Relaxed structures from a DFT study of a Si dangling bond (backed by three Si) near the interface of HfO2 on Si(001)

They can include metastable forms and reference structures, such as a clean host or a free molecule. Learned potentials proposed many of the starting structures, and made any amorphous part.

A reaction's end (H5Hf39O90Si104, charge +1), relaxed in r2SCAN:
238
Lattice="10.8885 0 0 0 10.8885 0 -0.3885 -0.5417 31.6355" pbc="T T T"
O 1.31 9.327 0.143
O 1.19 4.109 0.236
Si 7.616 8.35 0.359
Si 0.154 10.471 0.397
Si 5.321 10.662 0.415
Si 2.414 3.045 0.52
Si 10.878 5.152 0.644
Si 7.427 3.162 0.75
Si 5.808 4.956 0.734
Si 2.377 8.203 0.679
Si 1.238 1.294 1.671
Si 9.307 9.458 1.666
Si 6.512 1.299 1.816
Si 9.303 4.005 1.918
Si 3.958 4.083 1.925
Si 6.69 6.775 1.89
Si 3.906 9.475 1.887
Si 1.133 6.722 1.957
Si 8 -0.044 3.093
Si 10.727 2.582 3.138
Si 2.541 -0.001 3.179
Si 5.276 8.103 3.225
Si 10.612 8.131 3.181
Si 5.208 2.631 3.27
Si 2.576 5.424 3.27
Si 8.047 5.451 3.288
Si 9.345 1.281 4.526
Si 1.184 3.997 4.529
Si 1.143 9.499 4.51
Si 6.659 9.497 4.522
Si 3.869 1.296 4.627
Si 6.622 4.038 4.562
Si 3.905 6.784 4.62
Si 9.378 6.787 4.647
Si 5.287 -0.06 5.917
Si 10.69 -0.057 5.915
Si 8.001 2.668 5.898
Si 5.265 5.394 5.945
Si 10.753 5.383 5.925
Si 2.511 8.151 5.914
Si 7.982 8.151 5.94
Si 2.521 2.678 5.951
Si 1.156 1.312 7.283
Si 6.638 1.313 7.286
Si 3.898 4.037 7.312
Si 9.363 4.033 7.262
Si 1.199 6.757 7.304
Si 6.629 6.776 7.284
Si 3.904 9.483 7.269
Si 9.346 9.487 7.313
Si 2.546 -0.038 8.616
Si 10.708 2.686 8.643
Si 8.01 5.412 8.609
Si 5.25 8.118 8.639
Si 7.987 -0.041 8.674
Si 5.274 2.671 8.656
Si 2.555 5.405 8.685
Si 10.708 8.114 8.66
Si 3.883 1.308 10.006
Si 9.36 1.338 10.014
Si 1.176 4.03 10.032
Si 6.657 4.069 9.975
Si 9.351 6.741 10.02
Si 3.933 6.763 10.039
Si 1.21 9.488 9.988
Si 6.596 9.476 10.017
Si -0.131 -0.019 11.338
Si 8.017 2.739 11.347
Si 5.224 -0.049 11.379
Si 2.542 2.665 11.394
Si 5.305 5.385 11.379
Si 10.72 5.398 11.404
Si 2.562 8.14 11.367
Si 7.943 8.076 11.358
Si 6.579 1.416 12.627
Si 9.353 9.483 12.585
Si 3.935 4.021 12.727
Si 1.241 6.759 12.727
Si 1.194 1.314 12.796
Si 9.366 4.049 12.797
Si 6.624 6.718 12.808
Si 3.882 9.475 12.793
Si 7.988 0.036 13.808
Si 10.69 8.14 13.958
Si 5.27 2.686 14.138
Si 2.648 5.404 14.1
Si 5.221 8.074 14.146
Si 2.544 -0.038 14.197
Si -0.123 2.718 14.173
Si 7.998 5.361 14.209
Si 6.685 9.586 15.155
Si 9.24 1.312 15.303
Si 9.473 6.758 15.413
Si 1.121 9.411 15.432
Si 1.315 4.084 15.526
Si 3.964 1.296 15.577
Si 6.597 4.013 15.612
Si 3.925 6.716 15.646
Si 8.121 8.338 16.434
Si 10.331 10.597 16.559
Si 0.342 5.862 16.722
Si 1.986 7.614 16.666
Si 5.561 -0.022 16.755
Si 7.686 2.284 16.792
Si 2.92 2.962 16.904
Si 5.152 5.198 17.113
O 9.183 9.483 17.209
O 6.643 1.098 17.344
O 6.99 7.644 17.335
O 4.042 4.012 17.602
O 10.591 0.428 18.025
H 8.389 2.83 17.98
O 5.014 9.885 17.977
H 2.163 8.048 18.071
O -0.012 5.419 18.238
O 2.365 2.337 18.316
O 5.744 5.755 18.543
Hf 5.979 8.003 19.025
Hf 9.224 10.234 19.307
O 7.715 8.986 19.412
Hf 0.989 1.399 19.458
O 1.674 10.301 19.55
O 3.913 7.896 19.584
Hf 3.679 10.003 19.704
O 10.575 2.846 19.797
O 8.081 0.904 19.889
O 4.316 1.071 19.935
O 8.579 6.158 19.854
O 5.964 3.019 20.028
Hf 10.118 4.867 19.973
Hf 3.927 3.178 20.169
O 10.115 8.752 20.31
Hf 6.826 4.966 20.434
O 2.48 4.572 20.482
O 8.499 3.783 20.646
O 5.489 9.748 20.634
O 10.483 0.385 20.789
Hf 6.238 0.926 20.759
O 6.516 7.138 20.753
O 2.077 1.978 21.077
O 4.816 5.071 21.053
Hf 3.338 6.628 21.13
Hf 8.386 7.852 21.167
Hf 9.209 2.022 21.374
Hf 0.86 9.592 21.476
O 0.353 5.283 21.556
O 1.523 7.656 21.579
O 2.952 10.082 21.643
O 7.641 9.894 21.891
O 7.303 1.964 22.18
O 4.038 2.898 22.229
Hf 1.671 3.815 22.278
O 4.423 7.673 22.333
O 9.151 6.355 22.423
O 6.906 4.933 22.499
O -0.224 2.839 22.564
O 5.249 0.496 22.651
Hf 3.199 0.889 22.735
Hf 5.71 9.118 22.734
O 3.036 5.45 22.934
O 10.199 8.744 22.865
Hf 0.175 6.778 22.997
Hf 5.012 4.541 23.204
O 1.069 -0.227 23.27
O 7.422 7.961 23.251
O 9.212 0.788 23.411
O 2.042 2.276 23.697
Hf 8.63 9.764 23.712
Hf 7.851 6.011 24.008
Hf 0.207 1.502 24.087
Hf 6.774 1.48 24.069
O 0.879 5.056 24.086
O 1.654 7.748 24.345
O 5.938 3.233 24.434
O 6.688 10.36 24.423
O 3.312 -0.232 24.495
O 5.753 5.989 24.514
O 4.984 8.598 24.747
Hf 2.623 6.017 24.949
O 9.956 6.667 24.852
O 3.683 4.278 25.084
O 8.572 4.417 25.231
Hf 1.662 9.602 25.25
O 5.17 1.311 25.621
O 0.214 2.879 25.563
O 8.858 9.632 25.716
O 0.746 0.431 25.798
O 8.001 1.522 25.766
Hf 10.54 4.842 25.784
O 7.683 7.048 25.841
Hf 4.778 10.265 25.897
Hf 5.713 7.27 26.071
Hf 4.459 3.018 26.341
O 3.703 6.854 26.478
O 1.438 5.711 26.588
Hf 9.433 7.797 26.57
O 0.358 8.743 26.718
Hf 7.868 3.228 26.815
O 3.046 9.496 26.789
O 6.041 4.162 26.936
O 6.237 9.191 27.063
Hf 8.025 -0.161 27.337
Hf 0.515 1.833 27.35
O 2.582 2.687 27.302
O 9.787 3.446 27.446
O 9.913 6.029 27.55
O 9.835 0.531 27.859
O 4.521 0.297 27.956
O 7.146 1.692 28.072
O 6.166 6.712 28.097
Hf 2.441 6.767 28.117
O 8.924 8.93 28.219
O 1.458 0.245 28.547
O 3.74 5.284 28.608
Hf -0.063 9.75 28.695
O 4.76 2.938 28.777
Hf 3.118 9.951 28.823
O 7.807 4.235 28.945
Hf 5.742 4.923 28.882
Hf 10.36 4.716 29.043
O 1.621 8.492 29.004
O 0.652 3.008 29.065
Hf 2.619 3.585 29.127
O 4.285 8.316 29.131
O 6.928 -0.48 29.213
O 1.357 5.422 29.239
Hf 6.297 8.458 29.183
Hf 5.654 1.135 29.293
H 7.88 3.588 29.663
O 7.453 7.332 30.459
O 10.221 10.271 30.515
O 4.389 -0.123 30.602
O 2.817 2.403 30.73
O 5.335 4.85 30.803
H 7.244 2.276 30.89
O 9.796 5.085 30.888
H 2.657 6.999 31.16
O 6.029 8.958 31.538

A reaction's end (H5Hf39O90Si104, charge +1), relaxed in r2SCAN:
238
Lattice="10.8885 0 0 0 10.8885 0 -0.3885 -0.5417 31.6355" pbc="T T T"
O 6.618 9.689 0.039
O 1.43 9.422 0.137
O 1.222 4.176 0.287
Si 7.712 8.451 0.398
Si 0.213 10.498 0.392
Si 2.421 3.076 0.544
Si 5.505 10.822 0.513
Si 0.035 5.249 0.624
Si 2.491 8.291 0.669
Si 5.855 5.03 0.775
Si 7.481 3.335 1.306
Si 1.272 1.337 1.695
Si 9.415 9.49 1.725
Si 4.007 4.114 1.923
Si 1.223 6.803 1.938
Si 6.743 6.869 1.897
Si 4.017 9.573 1.884
Si 6.667 1.326 2.013
Si 9.47 4.123 2.079
Si 8.151 -0.029 3.21
Si 2.614 0.053 3.186
Si 10.836 2.619 3.228
Si 5.341 8.182 3.25
Si 10.717 8.176 3.218
Si 5.285 2.74 3.334
Si 2.643 5.479 3.266
Si 8.08 5.56 3.348
Si 1.23 9.557 4.545
Si 9.446 1.336 4.613
Si 1.286 4.055 4.574
Si 6.685 4.131 4.637
Si 3.969 6.842 4.628
Si 6.739 9.531 4.577
Si 3.943 1.336 4.652
Si 9.469 6.855 4.696
Si 5.358 -0.018 5.949
Si 8.062 2.72 5.941
Si 2.579 8.194 5.941
Si 10.782 -0.015 5.973
Si 2.612 2.728 5.989
Si -0.067 5.42 5.959
Si 5.312 5.47 5.995
Si 8.055 8.193 5.993
Si 1.239 1.359 7.321
Si 6.694 1.361 7.319
Si 9.425 4.08 7.298
Si 1.259 6.803 7.332
Si 6.691 6.826 7.33
Si 3.967 9.525 7.297
Si 3.965 4.089 7.355
Si 9.416 9.535 7.355
Si 2.609 -0.004 8.648
Si 8.063 5.447 8.644
Si 8.04 0 8.703
Si 5.33 2.711 8.692
Si 10.767 2.722 8.67
Si 2.603 5.444 8.715
Si 10.763 8.149 8.692
Si 5.306 8.163 8.673
Si 3.934 1.344 10.035
Si 9.411 1.375 10.036
Si 6.709 4.103 10.006
Si 9.399 6.776 10.049
Si 1.261 9.523 10.011
Si 6.646 9.517 10.047
Si 1.223 4.067 10.06
Si 3.981 6.8 10.062
Si -0.091 0.009 11.356
Si 5.264 -0.019 11.404
Si 2.58 2.693 11.416
Si 8.06 2.764 11.37
Si -0.132 5.424 11.428
Si 5.344 5.413 11.398
Si 7.981 8.104 11.381
Si 2.601 8.166 11.387
Si 6.614 1.444 12.644
Si 9.388 9.511 12.599
Si 3.971 4.049 12.744
Si 1.275 6.784 12.743
Si 1.226 1.339 12.811
Si 9.398 4.073 12.815
Si 6.656 6.742 12.826
Si 3.915 9.5 12.808
Si 8.012 0.053 13.82
Si 10.714 8.158 13.968
Si 5.297 2.705 14.15
Si 2.672 5.422 14.113
Si 2.568 -0.021 14.206
Si -0.101 2.734 14.186
Si 8.019 5.374 14.223
Si 5.241 8.09 14.156
Si 6.701 9.601 15.157
Si 9.255 1.331 15.31
Si 9.49 6.773 15.417
Si 1.142 9.427 15.438
Si 1.333 4.099 15.53
Si 3.983 1.312 15.577
Si 6.617 4.026 15.626
Si 3.942 6.734 15.656
Si 8.12 8.336 16.433
Si 10.336 10.601 16.549
Si 0.354 5.874 16.723
Si 1.998 7.627 16.669
Si 5.565 -0.017 16.756
Si 7.696 2.289 16.806
Si 2.923 2.963 16.904
Si 5.152 5.201 17.11
O 9.188 9.483 17.193
O 6.652 1.099 17.341
O 6.983 7.643 17.326
O 4.038 4.02 17.587
O 10.58 0.434 18.011
H 8.396 2.829 17.997
O 5 9.881 17.958
H 2.163 8.066 18.071
O -0.013 5.419 18.229
O 2.367 2.32 18.306
O 5.739 5.755 18.54
Hf 5.958 7.986 19.024
Hf 9.216 10.221 19.281
Hf 0.977 1.387 19.446
O 7.695 8.982 19.402
O 1.645 10.277 19.517
O 3.884 7.857 19.559
Hf 3.645 9.968 19.677
O 10.556 2.827 19.773
O 8.552 6.145 19.826
O 8.066 0.879 19.867
O 4.308 1.028 19.933
Hf 10.086 4.845 19.947
O 5.948 3 19.996
Hf 3.923 3.139 20.178
O 10.096 8.725 20.267
Hf 6.796 4.939 20.42
O 2.453 4.526 20.472
O 8.473 3.764 20.632
O 5.449 9.687 20.605
O 6.494 7.124 20.748
O 10.466 0.363 20.764
Hf 6.227 0.845 20.754
O 4.784 5.036 21.036
O 2.065 1.942 21.063
Hf 3.296 6.579 21.105
Hf 8.37 7.829 21.142
Hf 9.175 1.996 21.355
Hf 0.827 9.553 21.443
O 0.317 5.258 21.523
O 1.482 7.62 21.561
O 2.913 10.048 21.613
O 7.556 9.907 21.882
O 7.265 1.932 22.149
O 4.047 2.84 22.227
Hf 1.626 3.782 22.26
O 4.371 7.634 22.303
O 9.096 6.32 22.394
O -0.257 2.808 22.539
O 6.863 4.923 22.475
O 5.219 0.43 22.631
Hf 3.18 0.851 22.708
Hf 5.655 9.064 22.72
O 10.121 8.707 22.807
O 3.006 5.397 22.915
Hf 0.117 6.739 22.975
Hf 4.991 4.493 23.206
O 7.383 7.956 23.236
O 1.011 -0.305 23.256
O 9.188 0.749 23.35
O 2.005 2.221 23.657
Hf 8.58 9.743 23.681
Hf 6.733 1.478 24.047
O 0.821 5.014 24.033
Hf 7.78 6.001 23.987
Hf 0.17 1.451 24.055
O 1.592 7.684 24.326
O 6.025 3.26 24.422
O 3.25 -0.294 24.454
O 5.665 5.98 24.488
O 6.618 10.347 24.466
O 4.927 8.542 24.725
O 9.885 6.64 24.816
Hf 2.582 5.945 24.919
O 3.622 4.186 25.064
O 8.504 4.41 25.158
Hf 1.591 9.549 25.193
O 5.048 1.335 25.51
O 0.195 2.831 25.51
O 7.987 1.507 25.692
Hf 10.458 4.769 25.729
O 8.821 9.581 25.669
O 0.676 0.374 25.772
Hf 4.77 10.255 25.812
O 7.587 6.992 25.852
Hf 5.612 7.221 26.095
Hf 4.314 2.955 26.404
O 1.355 5.585 26.509
O 3.61 6.746 26.503
Hf 9.355 7.738 26.542
O 0.288 8.69 26.704
O 3.026 9.377 26.692
Hf 7.705 3.292 26.751
O 5.847 4.219 26.875
O 6.174 9.18 27.024
Hf 7.946 -0.126 27.213
Hf 0.405 1.799 27.322
O 2.423 2.675 27.324
O 9.685 3.344 27.314
O 9.844 5.954 27.486
O 9.749 0.46 27.844
O 4.379 0.319 27.866
O 6.97 1.703 27.866
Hf 2.211 6.575 28.082
O 6.01 6.752 28.156
O 8.825 8.858 28.194
O 1.367 0.17 28.508
Hf 3.019 9.843 28.621
O 4.643 2.95 28.714
O 7.751 4.287 28.707
Hf -0.161 9.69 28.663
O 3.588 5.287 28.781
Hf 5.772 4.878 28.855
O 1.591 8.378 28.938
Hf 9.986 4.571 28.987
O 6.929 -0.397 29.107
O 0.435 2.92 29.077
Hf 2.415 3.575 29.148
Hf 5.544 1.145 29.184
O 1.097 5.3 29.164
Hf 6.398 8.522 29.156
O 4.447 8.696 29.402
H 7.542 2.449 30.196
O 7.508 7.421 30.506
O 10.199 10.209 30.52
H 7.54 1.84 30.652
O 2.729 2.398 30.724
O 4.697 0.27 30.846
O 5.505 4.69 30.816
O 9.73 5.059 30.914
H 2.748 7.06 31.153

A reaction's end (H5Hf39O90Si104, charge +1), relaxed in r2SCAN:
238
Lattice="10.8885 0 0 0 10.8885 0 -0.3885 -0.5417 31.6355" pbc="T T T"
O 1.347 9.35 0.122
O 1.229 4.153 0.243
Si 7.654 8.373 0.387
Si 0.168 10.468 0.397
Si 5.395 10.701 0.489
Si 2.414 3.049 0.555
Si -0.001 5.172 0.642
Si 5.839 4.96 0.73
Si 2.403 8.218 0.67
Si 7.456 3.168 0.776
Si 1.238 1.299 1.683
Si 9.344 9.463 1.698
Si 6.564 1.324 1.889
Si 9.331 4.016 1.934
Si 3.987 4.088 1.929
Si 6.708 6.785 1.895
Si 3.936 9.483 1.888
Si 1.154 6.741 1.953
Si 8.043 -0.037 3.132
Si 2.563 0.006 3.18
Si 10.742 2.59 3.158
Si 5.296 8.111 3.235
Si 10.647 8.139 3.202
Si 5.23 2.653 3.302
Si 2.598 5.435 3.265
Si 8.069 5.465 3.296
Si 1.208 4.009 4.533
Si 1.171 9.512 4.524
Si 6.68 9.503 4.536
Si 3.885 1.306 4.636
Si 9.375 1.292 4.558
Si 6.646 4.059 4.581
Si 3.924 6.792 4.626
Si 9.399 6.797 4.658
Si 5.305 -0.051 5.924
Si 10.719 -0.048 5.935
Si 8.019 2.681 5.913
Si 10.773 5.391 5.932
Si 2.533 8.16 5.923
Si 2.539 2.689 5.96
Si 5.284 5.409 5.958
Si 8.003 8.159 5.952
Si 1.178 1.325 7.297
Si 6.653 1.324 7.294
Si 3.916 4.048 7.319
Si 9.382 4.045 7.272
Si 1.217 6.767 7.31
Si 6.647 6.789 7.296
Si 3.923 9.493 7.278
Si 9.365 9.496 7.323
Si 2.566 -0.028 8.625
Si 8.028 5.421 8.618
Si 5.268 8.13 8.648
Si 8.003 -0.031 8.68
Si 5.29 2.681 8.664
Si 10.725 2.697 8.653
Si 2.571 5.415 8.691
Si 10.725 8.123 8.668
Si 3.899 1.318 10.013
Si 9.374 1.349 10.019
Si 1.192 4.042 10.039
Si 6.672 4.078 9.981
Si 3.948 6.774 10.044
Si 9.366 6.751 10.027
Si 1.226 9.498 9.993
Si 6.612 9.488 10.024
Si -0.118 -0.009 11.341
Si 5.239 -0.038 11.385
Si 2.555 2.675 11.397
Si 8.029 2.748 11.352
Si 5.318 5.395 11.382
Si 10.733 5.408 11.41
Si 2.576 8.15 11.371
Si 7.957 8.086 11.362
Si 6.59 1.427 12.632
Si 9.364 9.495 12.586
Si 3.948 4.031 12.729
Si 1.253 6.769 12.73
Si 1.205 1.325 12.797
Si 9.377 4.059 12.8
Si 6.636 6.727 12.81
Si 3.894 9.485 12.795
Si 7.998 0.044 13.811
Si 10.7 8.152 13.957
Si 5.28 2.695 14.14
Si 2.659 5.413 14.1
Si 5.232 8.083 14.146
Si 2.555 -0.027 14.196
Si -0.114 2.727 14.174
Si 8.007 5.37 14.21
Si 6.692 9.596 15.157
Si 9.247 1.323 15.303
Si 9.48 6.77 15.41
Si 1.131 9.424 15.429
Si 1.324 4.093 15.525
Si 3.97 1.306 15.577
Si 6.604 4.022 15.612
Si 3.934 6.727 15.644
Si 8.13 8.347 16.432
Si 10.34 -0.28 16.554
Si 0.354 5.879 16.709
Si 1.997 7.629 16.66
Si 5.564 -0.012 16.756
Si 7.691 2.293 16.791
Si 2.925 2.969 16.904
Si 5.154 5.206 17.106
O 9.192 9.493 17.207
O 6.647 1.107 17.344
O 7.003 7.658 17.343
O 4.044 4.022 17.603
O 10.598 0.442 18.02
H 8.394 2.84 17.978
O 5.015 9.895 17.98
H 2.167 8.059 18.067
O 0.002 5.442 18.229
O 2.373 2.34 18.318
O 5.747 5.768 18.535
Hf 5.973 8.02 19.02
Hf 9.228 10.245 19.294
O 7.707 9.013 19.418
Hf 0.99 1.407 19.455
O 1.663 10.305 19.55
O 3.905 7.897 19.581
Hf 3.668 10.002 19.703
O 10.578 2.861 19.782
O 8.582 6.185 19.843
O 8.084 0.915 19.864
O 4.316 1.068 19.941
O 5.963 3.025 20.013
Hf 10.118 4.888 19.95
Hf 3.93 3.178 20.164
O 10.111 8.761 20.299
Hf 6.814 4.984 20.406
O 2.472 4.567 20.481
O 8.493 3.802 20.606
O 5.476 9.743 20.637
Hf 6.245 0.912 20.747
O 6.512 7.153 20.742
O 10.472 0.398 20.795
O 4.809 5.07 21.036
O 2.077 1.978 21.072
Hf 3.332 6.617 21.124
Hf 8.383 7.862 21.157
Hf 9.198 2.056 21.336
O 0.34 5.282 21.545
Hf 0.849 9.59 21.468
O 1.51 7.656 21.578
O 2.94 10.091 21.642
O 7.616 9.934 21.908
O 7.313 1.963 22.145
O 4.049 2.891 22.224
Hf 1.661 3.813 22.271
O 4.406 7.672 22.324
O 9.135 6.366 22.412
O 6.901 4.978 22.463
O 5.263 0.508 22.649
O -0.242 2.821 22.556
Hf 3.213 0.901 22.723
Hf 5.681 9.114 22.739
O 10.159 8.746 22.85
O 3.046 5.428 22.928
Hf 0.16 6.773 22.992
Hf 5.037 4.517 23.203
O 1.023 -0.262 23.278
O 7.397 7.976 23.25
O 9.124 0.829 23.546
O 2.034 2.26 23.677
Hf 8.606 9.764 23.713
Hf 6.781 1.484 24.043
Hf 7.823 6.029 23.991
Hf 0.199 1.484 24.079
O 0.873 5.044 24.053
O 1.637 7.721 24.343
O 6.102 3.275 24.36
O 3.293 -0.263 24.455
O 5.711 5.995 24.507
O 6.633 10.36 24.461
O 4.945 8.583 24.743
O 9.935 6.655 24.832
Hf 2.639 5.989 24.929
O 3.678 4.219 25.089
O 8.565 4.425 25.186
Hf 1.642 9.585 25.227
O 5.036 1.387 25.543
O 0.241 2.855 25.539
O 8.828 9.599 25.711
O 0.721 0.407 25.797
Hf 10.542 4.806 25.756
Hf 4.797 10.294 25.84
O 7.779 1.485 25.936
O 7.643 7.017 25.852
Hf 5.664 7.263 26.092
Hf 4.297 2.977 26.451
O 1.429 5.631 26.534
O 3.659 6.819 26.497
Hf 9.415 7.75 26.557
O 0.328 8.722 26.704
O 3.062 9.49 26.743
Hf 7.778 3.368 26.754
O 5.899 4.139 26.904
O 6.219 9.193 27.039
Hf 8.002 -0.21 27.296
O 9.746 3.369 27.344
Hf 0.444 1.812 27.36
O 2.457 2.679 27.39
O 9.916 5.989 27.491
O 4.513 0.336 27.933
O 9.799 0.467 27.865
Hf 2.324 6.62 28.11
O 6.067 6.729 28.121
O 8.878 8.874 28.215
O 7.352 1.824 28.345
O 1.416 0.201 28.549
O 7.829 4.388 28.688
O 3.654 5.229 28.678
Hf -0.084 9.702 28.698
Hf 3.092 9.894 28.72
O 4.756 2.903 28.779
Hf 5.836 4.875 28.884
H 7.995 1.991 29.048
Hf 10.057 4.626 29.012
O 1.636 8.431 28.951
O 6.888 -0.426 29.142
O 0.471 2.953 29.11
Hf 2.438 3.598 29.207
O 1.176 5.346 29.184
Hf 6.357 8.464 29.19
O 4.383 8.489 29.282
Hf 5.539 1.119 29.377
O 7.491 7.353 30.487
O 10.194 10.232 30.515
O 4.468 0.017 30.728
O 2.776 2.378 30.744
O 5.383 4.838 30.799
H 7.249 2.265 30.93
O 9.763 5.087 30.911
H 2.669 6.999 31.148
O 6.115 9.027 31.579

A reaction's end (H5Hf39O90Si104, charge +1), relaxed in r2SCAN:
238
Lattice="10.8885 0 0 0 10.8885 0 -0.3885 -0.5417 31.6355" pbc="T T T"
O 6.62 9.693 0.041
O 1.432 9.424 0.136
O 1.222 4.177 0.289
Si 7.713 8.453 0.399
Si 0.214 10.5 0.392
Si 2.422 3.078 0.544
Si 5.507 10.826 0.514
Si 0.037 5.252 0.624
Si 2.493 8.294 0.67
Si 5.858 5.03 0.774
Si 7.484 3.336 1.306
Si 1.273 1.339 1.695
Si 9.417 9.492 1.725
Si 4.009 4.116 1.923
Si 1.225 6.805 1.938
Si 6.743 6.87 1.897
Si 4.018 9.576 1.884
Si 6.668 1.329 2.016
Si 9.472 4.126 2.079
Si 8.152 -0.027 3.211
Si 2.614 0.055 3.186
Si 10.837 2.622 3.228
Si 5.341 8.184 3.25
Si 10.718 8.178 3.219
Si 5.285 2.741 3.335
Si 2.644 5.48 3.265
Si 8.08 5.561 3.348
Si 1.23 9.559 4.546
Si 9.447 1.338 4.613
Si 1.287 4.057 4.574
Si 6.685 4.133 4.638
Si 3.969 6.844 4.628
Si 6.739 9.533 4.577
Si 3.942 1.337 4.653
Si 9.469 6.856 4.696
Si 5.358 -0.016 5.948
Si 8.063 2.722 5.942
Si 2.579 8.195 5.941
Si 10.782 -0.013 5.974
Si 2.612 2.73 5.989
Si -0.066 5.422 5.958
Si 5.312 5.472 5.995
Si 8.056 8.194 5.993
Si 1.239 1.361 7.322
Si 6.694 1.362 7.319
Si 9.426 4.081 7.298
Si 1.26 6.805 7.332
Si 6.692 6.828 7.331
Si 3.967 9.527 7.297
Si 3.965 4.091 7.355
Si 9.416 9.536 7.355
Si 2.61 -0.002 8.649
Si 8.064 5.448 8.644
Si 8.04 0.002 8.703
Si 5.33 2.713 8.692
Si 10.767 2.724 8.67
Si 2.603 5.446 8.715
Si 5.306 8.165 8.673
Si 10.763 8.15 8.692
Si 3.934 1.346 10.035
Si 9.411 1.377 10.037
Si 6.709 4.104 10.006
Si 9.399 6.778 10.049
Si 1.262 9.525 10.011
Si 6.646 9.519 10.047
Si 1.223 4.069 10.06
Si 3.981 6.802 10.062
Si -0.09 0.011 11.356
Si 5.264 -0.017 11.405
Si 2.58 2.695 11.416
Si 8.06 2.766 11.37
Si -0.132 5.426 11.428
Si 5.344 5.415 11.398
Si 7.981 8.105 11.381
Si 2.601 8.168 11.387
Si 6.614 1.446 12.645
Si 9.389 9.513 12.599
Si 3.972 4.051 12.744
Si 1.275 6.787 12.743
Si 1.227 1.341 12.812
Si 9.398 4.075 12.816
Si 6.656 6.744 12.826
Si 3.914 9.502 12.808
Si 8.012 0.056 13.819
Si 10.714 8.16 13.968
Si 2.673 5.425 14.113
Si 2.568 -0.019 14.207
Si -0.101 2.736 14.186
Si 5.297 2.707 14.15
Si 8.02 5.376 14.223
Si 5.242 8.092 14.156
Si 6.701 9.603 15.157
Si 9.256 1.333 15.311
Si 9.49 6.775 15.417
Si 1.143 9.429 15.438
Si 1.333 4.101 15.53
Si 3.983 1.314 15.578
Si 6.617 4.028 15.626
Si 3.942 6.735 15.656
Si 8.119 8.338 16.433
Si 10.336 10.603 16.549
Si 0.355 5.876 16.723
Si 1.999 7.629 16.669
Si 5.565 -0.015 16.755
Si 7.696 2.291 16.806
Si 2.923 2.965 16.904
Si 5.153 5.203 17.111
O 9.188 9.485 17.193
O 6.652 1.101 17.341
O 6.982 7.644 17.324
O 4.039 4.022 17.589
O 10.58 0.436 18.011
H 8.396 2.831 17.997
O 5 9.882 17.957
H 2.164 8.068 18.072
O -0.013 5.42 18.229
O 2.366 2.324 18.306
O 5.741 5.756 18.54
Hf 5.959 7.988 19.023
Hf 9.216 10.222 19.281
Hf 0.976 1.388 19.445
O 7.697 8.981 19.4
O 1.645 10.278 19.516
O 3.885 7.86 19.559
Hf 3.646 9.97 19.676
O 10.556 2.829 19.773
O 8.551 6.146 19.825
O 8.065 0.881 19.866
O 4.305 1.031 19.929
Hf 10.085 4.847 19.947
O 5.947 2.999 19.996
Hf 3.921 3.143 20.175
O 10.097 8.726 20.267
Hf 6.797 4.942 20.42
O 2.453 4.528 20.471
O 8.473 3.765 20.63
O 5.451 9.691 20.603
O 6.495 7.127 20.749
O 10.466 0.364 20.764
Hf 6.225 0.854 20.75
O 4.785 5.038 21.035
O 2.065 1.945 21.062
Hf 3.297 6.582 21.105
Hf 8.371 7.832 21.144
Hf 9.176 1.997 21.354
Hf 0.827 9.554 21.442
O 0.317 5.258 21.523
O 1.483 7.621 21.56
O 2.914 10.05 21.612
O 7.563 9.901 21.879
O 7.267 1.934 22.148
O 4.047 2.843 22.225
Hf 1.627 3.783 22.26
O 4.372 7.638 22.302
O 9.097 6.321 22.393
O -0.257 2.809 22.539
O 6.863 4.924 22.474
O 5.221 0.433 22.628
Hf 3.182 0.853 22.707
Hf 5.658 9.066 22.716
O 10.123 8.707 22.807
O 3.007 5.399 22.914
Hf 0.118 6.739 22.974
Hf 4.991 4.494 23.205
O 7.384 7.956 23.238
O 1.012 -0.304 23.255
O 9.187 0.75 23.35
O 2.005 2.222 23.657
Hf 8.582 9.743 23.682
Hf 6.736 1.479 24.046
O 0.823 5.015 24.033
Hf 7.781 6.001 23.987
Hf 0.171 1.452 24.054
O 1.593 7.685 24.325
O 6.023 3.26 24.419
O 3.251 -0.293 24.453
O 5.666 5.98 24.487
O 6.62 10.347 24.46
O 4.929 8.543 24.724
O 9.886 6.64 24.816
Hf 2.583 5.946 24.918
O 3.623 4.187 25.063
O 8.505 4.409 25.158
Hf 1.593 9.55 25.192
O 5.05 1.334 25.51
O 0.196 2.832 25.509
O 7.987 1.507 25.693
Hf 10.46 4.77 25.728
O 8.821 9.582 25.67
O 0.677 0.375 25.772
Hf 4.772 10.255 25.81
O 7.589 6.991 25.853
Hf 5.614 7.222 26.093
Hf 4.316 2.956 26.401
O 1.357 5.586 26.509
O 3.611 6.747 26.502
Hf 9.357 7.738 26.542
O 0.289 8.691 26.704
O 3.028 9.377 26.69
Hf 7.708 3.293 26.753
O 5.849 4.219 26.874
O 6.176 9.181 27.022
Hf 7.948 -0.125 27.214
Hf 0.408 1.8 27.321
O 2.426 2.675 27.322
O 9.688 3.344 27.314
O 9.847 5.955 27.486
O 9.751 0.46 27.844
O 4.381 0.319 27.864
O 6.974 1.705 27.869
Hf 2.213 6.576 28.081
O 6.011 6.753 28.155
O 8.826 8.858 28.194
O 1.369 0.171 28.508
Hf 3.02 9.843 28.619
O 4.644 2.951 28.713
O 7.754 4.29 28.706
Hf -0.16 9.691 28.663
O 3.59 5.288 28.779
Hf 5.774 4.878 28.854
O 1.592 8.378 28.937
Hf 9.989 4.571 28.987
O 6.931 -0.397 29.106
O 0.438 2.92 29.077
Hf 2.419 3.576 29.146
Hf 5.545 1.145 29.182
O 1.1 5.301 29.164
Hf 6.4 8.522 29.154
O 4.45 8.698 29.401
H 7.579 2.437 30.221
O 7.507 7.423 30.507
O 10.201 10.211 30.52
H 7.599 1.808 30.647
O 2.731 2.401 30.724
O 4.699 0.274 30.846
O 5.506 4.69 30.815
O 9.733 5.061 30.913
H 2.748 7.062 31.153
